Relaxed crystal structures

KZnScTe3 (Cmcm), relaxed in HSE06:
{"group": "Cmcm", "cell": {"a": 4.255, "b": 15.903, "c": 11.263}, "sites": [["K", "4c", 0, 0.2455, 0.25], ["Zn", "4c", 0, 0.5337, 0.25], ["Sc", "4a", 0, 0, 0], ["Te", "4c", 0, 0.9306, 0.25], ["Te", "8f", 0, 0.3776, 0.5531]]}

MgZn4Te5 (P3m1), relaxed in HSE06:
{"group": "P3m1", "cell": {"a": 4.38, "c": 36.088}, "sites": [["Mg", "1a", 0, 0, 0], ["Mg", "1a", 0, 0, 0.2052], ["Zn", "1a", 0, 0, 0.4057], ["Zn", "1a", 0, 0, 0.6022], ["Zn", "1a", 0, 0, 0.7988], ["Zn", "1b", "1/3", "2/3", 0.1022], ["Zn", "1b", "1/3", "2/3", 0.3075], ["Zn", "1b", "1/3", "2/3", 0.504], ["Zn", "1b", "1/3", "2/3", 0.7005], ["Zn", "1b", "1/3", "2/3", 0.897], ["Te", "1a", 0, 0, 0.0777], ["Te", "1a", 0, 0, 0.2829], ["Te", "1a", 0, 0, 0.4796], ["Te", "1a", 0, 0, 0.6762], ["Te", "1a", 0, 0, 0.8727], ["Te", "1b", "1/3", "2/3", 0.176], ["Te", "1b", "1/3", "2/3", 0.3814], ["Te", "1b", "1/3", "2/3", 0.5779], ["Te", "1b", "1/3", "2/3", 0.7744], ["Te", "1b", "1/3", "2/3", 0.9708]]}

MgZn4Te5 (I-4), relaxed in HSE06:
{"group": "I-4", "cell": {"a": 9.813, "c": 6.213}, "sites": [["Mg", "2a", 0, 0, 0], ["Zn", "8g", 0.1974, 0.4005, 0.0004], ["Te", "2d", 0, 0.5, 0.75], ["Te", "8g", 0.1039, 0.2058, 0.2605]]}
